Relaxed structures: Fm-3m SrS(100) on R3m InGaZnO4(11-20)

8 cells of SrS(100) on 3 of InGaZnO4(11-20), with [01-3] along [2-201]; the film is strained by +3.6% and −2.0% in the plane and +0.0% along its normal. The learned potential PET-MAD placed the film on the substrate, for up to three pairs of terminations. DFT then relaxed up to 6 Å on each side of the interface, with the rest of the substrate held and the rest of the film rigid, and the same atoms of each slab alone.

The strained slab of Fm-3m SrS(100) alone (48 S and 48 Sr atoms), relaxed in r2SCAN+rVV10:
96
Lattice="-3.822 8.5737 0 -13.3769 -8.5737 0 0 0 28.8" pbc="T T F"
S -12.583 -6.565 6.898
Sr -14.613 -4.424 6.946
Sr -10.313 -4.423 6.945
S -12.344 -2.279 6.897
S -8.044 -2.28 6.898
S -3.745 -2.282 6.898
Sr -14.373 -0.136 6.946
Sr -10.072 -0.134 6.946
Sr -5.775 -0.139 6.946
Sr -1.474 -0.136 6.946
S -12.104 2.009 6.898
S -7.807 2.003 6.899
S -3.505 2.008 6.897
Sr -9.838 4.148 6.947
Sr -5.535 4.152 6.946
S -3.267 6.295 6.898
Sr -12.584 -6.567 9.88
S -14.615 -4.422 9.897
S -10.317 -4.422 9.897
Sr -12.346 -2.28 9.879
Sr -8.047 -2.281 9.88
Sr -3.747 -2.281 9.88
S -14.378 -0.136 9.897
S -10.078 -0.136 9.898
S -5.778 -0.136 9.898
S -1.479 -0.136 9.897
Sr -12.106 2.007 9.881
Sr -7.807 2.006 9.88
Sr -3.509 2.005 9.879
S -9.838 4.151 9.898
S -5.539 4.15 9.897
Sr -3.268 6.294 9.88
S -12.586 -6.569 12.897
Sr -14.616 -4.425 12.897
Sr -10.317 -4.425 12.897
S -12.347 -2.282 12.897
S -8.047 -2.282 12.897
S -3.748 -2.282 12.897
Sr -14.377 -0.138 12.897
Sr -10.078 -0.138 12.897
Sr -5.778 -0.138 12.897
Sr -1.478 -0.138 12.897
S -12.108 2.005 12.897
S -7.809 2.005 12.897
S -3.509 2.005 12.897
Sr -9.839 4.149 12.897
Sr -5.539 4.149 12.897
S -3.27 6.292 12.897
Sr -12.586 -6.569 15.909
S -14.616 -4.425 15.909
S -10.317 -4.425 15.909
Sr -12.347 -2.282 15.909
Sr -8.047 -2.282 15.909
Sr -3.748 -2.282 15.909
S -14.377 -0.138 15.909
S -10.078 -0.138 15.909
S -5.778 -0.138 15.909
S -1.478 -0.138 15.909
Sr -12.108 2.005 15.909
Sr -7.809 2.005 15.909
Sr -3.509 2.005 15.909
S -9.839 4.149 15.909
S -5.539 4.149 15.909
Sr -3.27 6.292 15.909
S -12.585 -6.568 18.908
Sr -14.61 -4.42 18.923
Sr -10.31 -4.42 18.923
S -12.347 -2.281 18.908
S -8.047 -2.281 18.908
S -3.747 -2.281 18.908
Sr -14.371 -0.133 18.923
Sr -10.071 -0.133 18.923
Sr -5.772 -0.133 18.923
Sr -1.472 -0.133 18.923
S -12.108 2.006 18.908
S -7.808 2.006 18.908
S -3.508 2.006 18.908
Sr -9.832 4.154 18.923
Sr -5.533 4.154 18.923
S -3.269 6.293 18.908
Sr -12.583 -6.567 21.856
S -14.614 -4.423 21.903
S -10.314 -4.423 21.903
Sr -12.344 -2.28 21.856
Sr -8.044 -2.28 21.856
Sr -3.744 -2.28 21.856
S -14.375 -0.136 21.903
S -10.075 -0.136 21.903
S -5.776 -0.136 21.903
S -1.476 -0.136 21.903
Sr -12.105 2.007 21.856
Sr -7.805 2.007 21.856
Sr -3.506 2.007 21.856
S -9.836 4.151 21.903
S -5.537 4.151 21.903
Sr -3.267 6.293 21.856
